Relaxed point defects in Li2TaNbO6 (R3)

Each is one defect in a periodic cell, named by the atoms that it adds and removes. Nearby atoms may have rearranged, and its site needn't be the most stable one. Unless it was free, the lattice is the bulk crystal's, which may come from another functional.

Pb in place of one Ta atom (Li16Nb8O48PbTa7, charge -1), loosely relaxed in r2SCAN:
80
Lattice="-5.1363 -8.8963 0 -10.2726 0 0 -5.1363 -2.9654 -9.2268" pbc="T T T"
Li -17.953 -7.399 -9.189
Li -12.833 -7.445 -9.191
Li -10.302 -2.958 -9.178
Li -5.138 -2.971 -9.209
Ta -17.973 -10.364 -8.54
Ta -12.859 -10.382 -8.542
Ta -15.4 -5.944 -8.54
Pb -10.272 -5.937 -8.542
O -11.199 -10.58 -7.618
O -16.329 -10.525 -7.621
O -13.545 -8.879 -7.627
O -8.386 -8.845 -7.634
O -11.334 -7.461 -7.611
O -16.354 -7.295 -7.628
O -13.739 -6.109 -7.633
O -8.416 -6.088 -7.613
O -5.786 -4.408 -7.623
O -11.061 -4.257 -7.601
O -13.837 -2.812 -7.625
O -8.694 -2.84 -7.631
Li -15.409 -8.902 -6.914
Li -10.274 -8.929 -6.936
Li -12.869 -4.438 -6.934
Li -7.675 -4.433 -6.94
Nb -12.8 -7.414 -6.238
Nb -7.724 -7.375 -6.237
Nb -10.297 -3.001 -6.234
Nb -5.135 -2.963 -6.233
O -14.74 -10.316 -5.326
O -9.612 -10.311 -5.317
O -16.968 -8.757 -5.325
O -11.86 -8.774 -5.261
O -14.51 -7.611 -5.331
O -9.388 -7.601 -5.321
O -12.162 -5.863 -5.314
O -7.014 -5.885 -5.263
O -14.398 -4.31 -5.311
O -9.278 -4.335 -5.313
O -6.81 -3.177 -5.321
O -11.946 -3.13 -5.26
Li -7.698 -10.354 -4.581
Li -15.392 -5.952 -4.588
Li -10.275 -5.935 -4.572
Li -7.727 -1.491 -4.586
Ta -15.411 -8.901 -3.987
Ta -10.277 -8.903 -3.929
Ta -12.846 -4.44 -3.928
Ta -7.702 -4.447 -3.928
O -13.754 -9.097 -3.033
O -8.602 -9.075 -3.044
O -10.936 -7.368 -3.012
O -5.784 -7.366 -3.032
O -13.827 -5.807 -3.043
O -8.698 -5.793 -3.012
O -11.187 -4.64 -3.007
O -6.054 -4.633 -3.014
O -8.393 -2.915 -3.046
O -3.241 -2.924 -3.007
O -11.27 -1.332 -3.033
O -6.121 -1.349 -3.02
Li -12.849 -7.425 -2.345
Li -7.686 -7.42 -2.344
Li -5.151 -2.976 -2.315
Li -10.283 -2.949 -2.343
Nb -5.136 -5.952 -1.619
Nb -10.269 -5.929 -1.611
Nb -7.722 -1.47 -1.618
Nb -2.558 -1.473 -1.615
O -4.378 -4.424 -0.779
O -6.775 -2.888 -0.777
O -4.248 -1.565 -0.759
O -12.181 -8.834 -0.699
O -7.022 -8.825 -0.702
O -14.409 -7.298 -0.695
O -9.275 -7.283 -0.693
O -11.944 -6.129 -0.701
O -6.808 -6.135 -0.705
O -9.601 -4.388 -0.698
O -11.83 -2.825 -0.7
O -9.389 -1.671 -0.705

Pb in place of one Ta atom (Li16Nb8O48PbTa7, charge +1), loosely relaxed in r2SCAN:
80
Lattice="-5.1363 -8.8963 0 -10.2726 0 0 -5.1363 -2.9654 -9.2268" pbc="T T T"
Li -17.946 -7.406 -9.218
Li -5.156 -2.986 -9.158
Li -12.942 -7.63 -9.068
Li -10.406 -2.936 -9.084
Ta -12.904 -10.433 -8.528
Ta -17.997 -10.346 -8.518
Ta -15.4 -5.966 -8.541
Pb -10.198 -5.988 -8.315
O -11.401 -7.505 -7.679
O -13.712 -6.13 -7.666
O -11.234 -10.639 -7.64
O -16.361 -10.549 -7.577
O -13.563 -8.907 -7.609
O -8.388 -8.81 -7.615
O -16.317 -7.317 -7.595
O -8.289 -6.024 -7.613
O -5.755 -4.415 -7.644
O -8.746 -2.878 -7.604
O -13.839 -2.81 -7.612
O -11.079 -4.295 -7.528
Li -15.416 -8.951 -7.008
Li -10.306 -8.983 -6.979
Li -12.907 -4.441 -6.96
Li -7.631 -4.367 -6.923
Nb -12.817 -7.4 -6.245
Nb -7.691 -7.364 -6.232
Nb -10.306 -3.001 -6.173
Nb -5.132 -2.981 -6.235
O -9.631 -10.293 -5.368
O -9.385 -7.555 -5.36
O -14.723 -10.316 -5.277
O -16.979 -8.789 -5.286
O -11.848 -8.742 -5.326
O -14.542 -7.57 -5.313
O -12.169 -5.872 -5.302
O -14.395 -4.313 -5.299
O -6.805 -3.217 -5.315
O -6.995 -5.913 -5.213
O -9.278 -4.321 -5.246
O -11.958 -3.115 -5.211
Li -7.773 -10.365 -4.801
Li -12.78 -10.397 -4.712
Li -10.265 -5.914 -4.509
Li -5.124 -5.876 -4.527
Ta -15.414 -8.802 -4.065
Ta -10.266 -8.853 -3.984
Ta -12.838 -4.475 -3.925
Ta -7.694 -4.477 -3.898
O -6.188 -1.288 -3.195
O -8.604 -9.122 -3.067
O -13.74 -8.999 -3.033
O -5.803 -7.406 -2.983
O -10.935 -7.347 -3.029
O -13.85 -5.794 -3.004
O -8.703 -5.805 -2.987
O -6.042 -4.662 -2.982
O -11.191 -4.644 -2.995
O -3.273 -2.95 -2.979
O -11.175 -1.363 -2.968
O -8.284 -2.943 -2.918
Li -5.163 -2.961 -2.555
Li -7.705 -7.418 -2.305
Li -12.828 -7.324 -2.292
Li -10.154 -3.061 -2.286
Nb -2.393 -1.522 -1.833
Nb -7.751 -1.279 -1.76
Nb -10.288 -5.958 -1.594
Nb -5.144 -5.931 -1.551
O -6.105 -2.395 -0.991
O -4.779 -1.606 -0.849
O -7.204 -8.931 -0.685
O -12.202 -8.752 -0.708
O -14.444 -7.306 -0.655
O -9.33 -7.304 -0.658
O -6.847 -6.198 -0.698
O -11.967 -6.115 -0.691
O -9.602 -4.397 -0.705
O -4.409 -4.446 -0.651
O -11.828 -2.823 -0.7
O -9.269 -1.722 -0.702

Pb in place of one Ta atom (Li16Nb8O48PbTa7, charge +3), loosely relaxed in r2SCAN:
80
Lattice="-5.1363 -8.8963 0 -10.2726 0 0 -5.1363 -2.9654 -9.2268" pbc="T T T"
Li -15.418 -11.783 -9.176
Li -18.016 -7.521 -9.189
Li -5.123 -2.966 -9.135
Ta -15.583 -5.984 -8.679
O -12.575 -6.693 -8.632
Pb -10.066 -5.786 -8.552
Ta -17.937 -10.404 -8.5
Ta -12.791 -10.348 -8.507
O -13.568 -6.061 -7.775
O -16.29 -10.561 -7.586
O -11.147 -10.594 -7.584
O -8.32 -8.841 -7.606
O -16.272 -7.314 -7.56
O -5.69 -4.452 -7.612
O -10.999 -4.291 -7.575
O -13.793 -2.821 -7.564
O -8.662 -2.795 -7.584
O -13.381 -8.8 -7.519
O -8.309 -6.057 -7.538
Li -15.406 -8.951 -6.978
Li -12.768 -4.397 -6.859
Li -7.609 -4.366 -6.911
Li -10.052 -9.156 -6.786
Nb -7.71 -7.398 -6.198
Nb -10.222 -2.957 -6.191
Nb -5.09 -3.037 -6.218
Nb -12.954 -7.503 -6.049
O -9.409 -7.643 -5.36
O -12.133 -5.916 -5.395
O -9.621 -10.351 -5.264
O -14.7 -10.274 -5.268
O -16.966 -8.804 -5.264
O -14.364 -4.371 -5.291
O -9.25 -4.323 -5.266
O -11.905 -3.171 -5.271
O -6.778 -3.218 -5.32
O -11.845 -8.78 -5.234
O -14.572 -7.522 -5.214
O -6.993 -5.941 -5.177
Li -7.681 -1.569 -4.663
Li -12.867 -1.545 -4.656
Li -10.289 -5.941 -4.601
Li -5.143 -5.893 -4.475
Ta -15.532 -8.935 -3.938
Ta -10.252 -8.947 -3.888
Ta -7.669 -4.468 -3.944
Ta -12.811 -4.441 -3.928
O -8.548 -9.054 -3.039
O -13.758 -9.007 -3.01
O -10.896 -7.387 -2.994
O -5.787 -7.393 -2.951
O -13.827 -5.774 -2.973
O -11.164 -4.705 -3.041
O -8.301 -2.917 -2.971
O -3.189 -2.927 -3.012
O -11.212 -1.401 -2.955
O -8.632 -5.728 -2.879
O -6.062 -4.627 -2.916
O -6.101 -1.357 -2.932
Li -5.07 -2.994 -2.484
Li -10.228 -3.069 -2.446
Li -7.674 -7.37 -2.305
Li -12.814 -7.345 -2.293
Nb -7.859 -1.299 -1.719
Nb -10.308 -5.989 -1.605
Nb -5.085 -5.988 -1.588
Nb -2.563 -1.402 -1.647
Li -7.812 -4.62 -1.148
O -9.673 -4.352 -0.752
O -4.27 -1.507 -0.83
O -12.164 -8.826 -0.679
O -6.776 -6.168 -0.679
O -11.965 -6.146 -0.684
O -9.398 -1.672 -0.705
O -7.016 -8.85 -0.638
O -14.391 -7.306 -0.637
O -9.252 -7.228 -0.609
O -4.48 -4.418 -0.586
O -11.944 -2.862 -0.641
O -6.892 -2.854 -0.476

Pb in place of one Ta atom (Li16Nb8O48PbTa7, atomic moments summing to 0.9 μB), loosely relaxed in r2SCAN:
80
Lattice="-5.1363 -8.8963 0 -10.2726 0 0 -5.1363 -2.9654 -9.2268" pbc="T T T"
Li -15.418 -11.826 -9.214
Li -17.93 -7.41 -9.199
Li -12.852 -7.436 -9.205
Li -5.147 -2.982 -9.21
Ta -18.009 -10.377 -8.56
Pb -10.257 -5.956 -8.581
Ta -12.847 -10.395 -8.546
Ta -15.404 -5.937 -8.54
O -16.335 -10.589 -7.623
O -11.196 -10.579 -7.614
O -13.527 -8.87 -7.621
O -8.374 -8.858 -7.631
O -11.342 -7.462 -7.631
O -16.37 -7.293 -7.634
O -13.744 -6.11 -7.628
O -8.431 -6.085 -7.612
O -5.792 -4.405 -7.622
O -11.081 -4.254 -7.604
O -13.846 -2.822 -7.625
O -8.707 -2.833 -7.623
Li -15.414 -8.898 -6.918
Li -10.271 -8.936 -6.929
Li -12.905 -4.438 -6.928
Li -7.672 -4.429 -6.949
Nb -12.831 -7.411 -6.215
Nb -7.719 -7.379 -6.229
Nb -10.266 -2.957 -6.176
Nb -5.142 -2.964 -6.227
O -14.718 -10.296 -5.315
O -9.618 -10.309 -5.319
O -16.96 -8.768 -5.334
O -11.864 -8.759 -5.259
O -14.525 -7.605 -5.326
O -9.39 -7.601 -5.331
O -12.156 -5.853 -5.324
O -7.017 -5.89 -5.26
O -14.396 -4.306 -5.307
O -9.29 -4.341 -5.311
O -6.819 -3.182 -5.32
O -11.933 -3.123 -5.255
Li -7.703 -10.351 -4.589
Li -15.394 -5.939 -4.589
Li -10.278 -5.942 -4.562
Li -7.707 -1.486 -4.58
Ta -15.418 -8.887 -3.959
Ta -10.278 -8.901 -3.929
Ta -7.696 -4.452 -3.927
Ta -12.845 -4.438 -3.927
O -13.758 -9.086 -3.025
O -8.6 -9.075 -3.046
O -10.929 -7.366 -3.01
O -5.799 -7.358 -3.028
O -13.828 -5.806 -3.041
O -8.696 -5.79 -3.008
O -11.19 -4.642 -3.005
O -6.052 -4.634 -3.008
O -8.391 -2.915 -3.048
O -3.237 -2.918 -3.007
O -11.264 -1.332 -3.031
O -6.127 -1.346 -3.024
Li -12.837 -7.417 -2.353
Li -7.7 -7.418 -2.348
Li -10.28 -2.955 -2.34
Li -5.155 -2.972 -2.333
Nb -5.137 -5.95 -1.624
Nb -10.269 -5.924 -1.614
Nb -7.728 -1.475 -1.626
Nb -2.56 -1.474 -1.622
O -4.355 -4.426 -0.788
O -6.766 -2.896 -0.782
O -4.255 -1.562 -0.756
O -12.17 -8.853 -0.688
O -7.027 -8.818 -0.701
O -14.412 -7.307 -0.698
O -9.264 -7.267 -0.687
O -11.939 -6.148 -0.695
O -6.793 -6.118 -0.689
O -9.61 -4.382 -0.697
O -11.836 -2.816 -0.697
O -9.387 -1.673 -0.703

Pb in place of one Ta atom (Li16Nb8O48PbTa7, charge +2, atomic moments summing to 0.9 μB), loosely relaxed in r2SCAN:
80
Lattice="-5.1363 -8.8963 0 -10.2726 0 0 -5.1363 -2.9654 -9.2268" pbc="T T T"
Li -5.157 -2.982 -9.177
Li -15.525 -11.802 -9.06
Li -12.978 -7.662 -9.055
Ta -18.005 -10.352 -8.519
Ta -12.906 -10.438 -8.525
Ta -15.389 -5.959 -8.542
Pb -10.227 -6.026 -8.259
O -11.451 -7.544 -7.664
O -16.363 -10.564 -7.572
O -11.242 -10.637 -7.626
O -13.581 -8.924 -7.596
O -8.392 -8.827 -7.607
O -16.334 -7.313 -7.585
O -13.726 -6.139 -7.639
O -8.302 -6.03 -7.601
O -5.767 -4.422 -7.645
O -11.087 -4.293 -7.617
O -8.751 -2.883 -7.604
O -13.851 -2.819 -7.617
Li -10.311 -8.999 -6.986
Li -15.424 -8.949 -7.011
Li -12.895 -4.436 -6.947
Li -7.636 -4.368 -6.917
Nb -7.675 -7.359 -6.259
Nb -5.137 -2.989 -6.254
Nb -12.856 -7.419 -6.218
Nb -10.291 -2.972 -6.177
O -9.406 -7.564 -5.374
O -14.734 -10.335 -5.254
O -9.653 -10.324 -5.325
O -17.021 -8.815 -5.277
O -11.876 -8.756 -5.303
O -14.577 -7.598 -5.302
O -12.181 -5.889 -5.297
O -14.421 -4.303 -5.26
O -9.285 -4.325 -5.257
O -11.962 -3.166 -5.262
O -6.795 -3.232 -5.287
O -7.01 -5.929 -5.21
Li -18.054 -10.419 -4.764
Li -12.796 -10.421 -4.783
Li -10.282 -5.897 -4.522
Li -5.134 -5.885 -4.517
Ta -15.501 -8.801 -4.054
Ta -10.246 -8.798 -4.01
Ta -12.833 -4.479 -3.921
Ta -7.723 -4.487 -3.897
O -6.232 -1.269 -3.197
Li -5.165 -2.984 -3.065
O -8.647 -9.116 -3.037
O -13.791 -8.962 -2.99
O -5.831 -7.404 -2.975
O -10.958 -7.344 -3.027
O -13.869 -5.773 -2.979
O -8.721 -5.821 -2.99
O -6.063 -4.674 -2.973
O -11.193 -4.641 -2.988
O -3.257 -2.937 -2.995
O -11.202 -1.375 -2.984
O -8.262 -2.954 -2.886
Li -7.729 -7.421 -2.273
Li -12.843 -7.276 -2.29
Li -10.164 -3.054 -2.291
Nb -2.403 -1.53 -1.779
Nb -7.794 -1.23 -1.806
Nb -10.291 -5.959 -1.593
Nb -5.165 -5.918 -1.55
O -5.586 -2.217 -1.316
O -4.508 -1.497 -0.829
O -7.162 -8.921 -0.681
O -12.18 -8.796 -0.691
O -14.439 -7.291 -0.66
O -9.326 -7.306 -0.659
O -6.857 -6.2 -0.694
O -11.973 -6.131 -0.687
O -9.611 -4.413 -0.684
O -11.832 -2.84 -0.688
O -9.27 -1.732 -0.697
O -4.476 -4.44 -0.58
Li -12.823 -4.452 -0.009
